Relaxed surfaces of Sn2Te3O8 (Cmcm)

Miller indices refer to the conventional cell with roughly a = 19.3 Å, b = 7.0 Å, c = 18.5 Å. A slab's termination, or an adsorbate's site, needn't be the most stable one. Unless it was free, the lattice is the bulk crystal's, which may come from another functional.

A (100) slab (48 O, 12 Sn and 18 Te atoms), relaxed in r2SCAN:
78
Lattice="7.067 0 0 0 18.5031 0 0 0 21.5366" pbc="T T F"
Sn 4.616 1.574 7.165
Sn 6.822 4.626 7.17
Sn 4.616 7.678 7.165
Sn 2.451 10.826 7.165
Sn 0.245 13.877 7.17
Sn 2.451 16.929 7.165
O 2.102 0.512 7.455
O 2.102 8.74 7.455
O 4.965 9.763 7.455
O 4.965 17.991 7.455
O 6.734 2.21 7.594
O 6.734 7.042 7.594
O 0.333 11.461 7.594
O 0.333 16.293 7.594
O 2.184 3.271 7.65
O 2.184 5.98 7.65
O 4.883 12.523 7.65
O 4.883 15.232 7.65
O 4.699 4.626 7.802
O 2.368 13.877 7.802
Te 1.118 1.604 8.633
Te 1.118 7.647 8.633
Te 5.949 10.856 8.633
Te 5.949 16.899 8.633
Te 3.036 4.626 8.659
Te 4.031 13.877 8.659
O 0 0 9.224
O 0 9.252 9.224
O 4.132 1.932 9.3
O 0.292 4.626 9.325
O 4.132 7.319 9.3
O 2.935 11.184 9.3
O 6.775 13.877 9.325
O 2.935 16.571 9.3
Te 5.065 1.197 10.768
O 6.43 2.504 10.768
Te 6.174 4.626 10.768
O 6.43 6.748 10.768
Te 5.065 8.055 10.768
Te 2.002 10.449 10.768
O 0.637 11.755 10.768
Te 0.893 13.877 10.768
O 0.637 15.999 10.768
Te 2.002 17.306 10.768
O 4.132 1.932 12.237
O 0.292 4.626 12.211
O 4.132 7.319 12.237
O 2.935 11.184 12.237
O 6.775 13.877 12.211
O 2.935 16.571 12.237
O 0 0 12.312
O 0 9.252 12.312
Te 1.118 1.604 12.904
Te 3.036 4.626 12.877
Te 1.118 7.647 12.904
Te 5.949 10.856 12.904
Te 4.031 13.877 12.877
Te 5.949 16.899 12.904
O 4.699 4.626 13.735
O 2.368 13.877 13.735
O 6.734 2.21 13.942
O 2.184 3.271 13.886
O 2.184 5.98 13.886
O 6.734 7.042 13.942
O 0.333 11.461 13.942
O 4.883 12.523 13.886
O 4.883 15.232 13.886
O 0.333 16.293 13.942
O 2.102 0.512 14.081
O 2.102 8.74 14.081
O 4.965 9.763 14.081
O 4.965 17.991 14.081
Sn 4.616 1.574 14.371
Sn 6.822 4.626 14.367
Sn 4.616 7.678 14.371
Sn 2.451 10.826 14.371
Sn 0.245 13.877 14.367
Sn 2.451 16.929 14.371

A (100) slab (48 O, 12 Sn and 18 Te atoms), relaxed in HSE06+D4 with the first 44 atoms held:
78
Lattice="7.067 0 0 0 18.5031 0 0 0 21.5366" pbc="T T F"
Sn 4.616 1.574 5.915
Sn 6.822 4.626 5.92
Sn 4.616 7.678 5.915
Sn 2.451 10.826 5.915
Sn 0.245 13.877 5.92
Sn 2.451 16.929 5.915
O 2.102 0.512 6.205
O 2.102 8.74 6.205
O 4.965 9.763 6.205
O 4.965 17.991 6.205
O 6.734 2.21 6.344
O 6.734 7.042 6.344
O 0.333 11.461 6.344
O 0.333 16.293 6.344
O 2.184 3.271 6.4
O 2.184 5.98 6.4
O 4.883 12.523 6.4
O 4.883 15.232 6.4
O 4.699 4.626 6.552
O 2.368 13.877 6.552
Te 1.118 1.604 7.383
Te 3.036 4.626 7.409
Te 1.118 7.647 7.383
Te 5.949 10.856 7.383
Te 4.031 13.877 7.409
Te 5.949 16.899 7.383
O 0 0 7.974
O 4.132 1.932 8.05
O 4.132 7.319 8.05
O 0 9.252 7.974
O 2.935 11.184 8.05
O 2.935 16.571 8.05
O 0.292 4.626 8.075
O 6.775 13.877 8.075
Te 5.065 1.197 9.518
O 6.43 2.504 9.518
Te 6.174 4.626 9.518
O 6.43 6.748 9.518
Te 5.065 8.055 9.518
Te 2.002 10.449 9.518
O 0.637 11.755 9.518
Te 0.893 13.877 9.518
O 0.637 15.999 9.518
Te 2.002 17.306 9.518
O 0 0 11.029
O 4.129 1.927 10.963
O 0.281 4.626 10.953
O 4.129 7.325 10.963
O 0 9.252 11.029
O 2.938 11.179 10.963
O 6.786 13.877 10.953
O 2.938 16.576 10.963
Te 1.11 1.594 11.606
Te 3.019 4.626 11.571
Te 1.11 7.657 11.606
Te 5.957 10.846 11.606
Te 4.048 13.877 11.571
Te 5.957 16.909 11.606
O 4.687 4.626 12.403
O 2.38 13.877 12.403
O 2.192 3.265 12.566
O 2.192 5.986 12.566
O 4.875 12.517 12.566
O 4.875 15.238 12.566
O 6.744 2.176 12.659
O 6.744 7.075 12.659
O 0.323 11.428 12.659
O 0.323 16.327 12.659
O 2.105 0.51 12.767
O 2.105 8.742 12.767
O 4.962 9.761 12.767
O 4.962 17.993 12.767
Sn 4.608 1.562 13.08
Sn 6.778 4.626 13.101
Sn 4.608 7.69 13.08
Sn 2.459 10.813 13.08
Sn 0.289 13.877 13.101
Sn 2.459 16.941 13.08
